Relaxed structures: P-6m2 WN(10-10) on P42/mnm GeO2(100)

3 cells of WN(10-10) on 2 of GeO2(100), with [0001] along [001]; the film is strained by +3.1% and −0.4% in the plane and −0.8% along its normal. The learned potential PET-MAD placed the film on the substrate, for up to three pairs of terminations. DFT then relaxed up to 6 Å on each side of the interface, with the rest of the substrate held and the rest of the film rigid, and the same atoms of each slab alone.

The interface (16 Ge, 15 N, 32 O and 15 W atoms), relaxed in r2SCAN+rVV10:
78
Lattice="2.8753 0 0 0 8.7991 0 0 0 43.2" pbc="T T F"
O 2.874 1.603 7.149
O 2.874 6.002 7.149
Ge 1.437 2.125 8.121
Ge 1.437 6.524 8.121
O 0 3.203 8.891
O 0 7.603 8.891
O 1.438 0.923 9.505
O 1.438 5.323 9.505
Ge 0 0.002 10.319
Ge 0 4.402 10.319
O 1.438 3.545 11.164
O 1.438 7.944 11.164
O 0 1.345 11.671
O 0 5.744 11.671
Ge 1.438 2.2 12.522
Ge 1.438 6.599 12.522
O 0 3.055 13.378
O 0 7.455 13.378
O 1.438 0.856 13.866
O 1.438 5.255 13.866
Ge 0 0 14.722
Ge 0 4.4 14.722
O 1.438 3.544 15.578
O 1.438 7.943 15.578
O 0 1.344 16.066
O 0 5.744 16.066
Ge 1.438 2.2 16.922
Ge 1.438 6.599 16.922
O 0 3.055 17.777
O 0 7.455 17.777
O 1.438 0.856 18.266
O 1.438 5.255 18.266
Ge 0 0 19.122
Ge 0 4.4 19.122
O 1.438 7.946 19.92
O 1.438 3.522 19.999
O 0 5.763 20.415
O 0 1.284 20.583
Ge 1.437 6.639 21.24
Ge 1.437 2.171 21.424
O 0 7.535 22.037
O 2.875 3.062 22.233
O 1.437 5.347 22.575
O 1.438 0.841 22.979
Ge 2.874 4.531 23.47
Ge 0 8.547 23.619
O 1.438 7.394 24.171
O 1.437 3.766 24.313
N 2.874 5.562 25.545
N 0.002 0.057 25.566
N 2.874 2.628 25.925
W 1.436 7.021 26.166
W 1.436 4.067 26.366
W 1.439 1.237 26.497
N 0.005 7.063 27.843
N 0.001 4.21 28.048
N 0.013 1.168 28.145
W 1.426 2.73 28.82
W 1.441 5.673 28.774
W 1.445 8.475 28.77
N 2.869 2.661 30.455
N 2.869 5.595 30.455
N 2.869 8.527 30.455
W 1.435 1.196 31.258
W 1.435 4.129 31.258
W 1.435 7.062 31.258
N 2.873 1.198 32.885
N 2.873 4.131 32.885
N 2.873 7.064 32.885
W 1.445 2.664 33.72
W 1.445 5.598 33.72
W 1.445 8.531 33.72
N 0.004 2.665 35.363
N 0.004 5.598 35.363
N 0.004 8.531 35.363
W 1.438 1.197 36.051
W 1.438 4.13 36.051
W 1.438 7.063 36.051

The strained slab of P-6m2 WN(10-10) alone (15 N and 15 W atoms), relaxed in r2SCAN+rVV10:
30
Lattice="2.8753 0 0 0 8.7991 0 0 0 24" pbc="T T F"
N 2.868 2.638 6.812
N 2.868 5.571 6.812
N 2.868 8.504 6.812
W 1.431 1.171 7.489
W 1.431 4.104 7.489
W 1.431 7.037 7.489
N 2.869 1.171 9.153
N 2.869 4.104 9.153
N 2.87 7.037 9.153
W 1.43 2.638 9.903
W 1.43 5.571 9.903
W 1.429 8.504 9.903
N 2.868 2.637 11.57
N 2.868 5.57 11.57
N 2.868 8.503 11.57
W 1.433 1.172 12.372
W 1.433 4.105 12.372
W 1.433 7.038 12.372
N 2.871 1.174 14
N 2.871 4.107 14
N 2.871 7.04 14
W 1.443 2.64 14.835
W 1.443 5.573 14.835
W 1.443 8.507 14.835
N 0.003 2.641 16.477
N 0.003 5.574 16.477
N 0.003 8.507 16.477
W 1.436 1.173 17.166
W 1.436 4.106 17.166
W 1.436 7.039 17.166
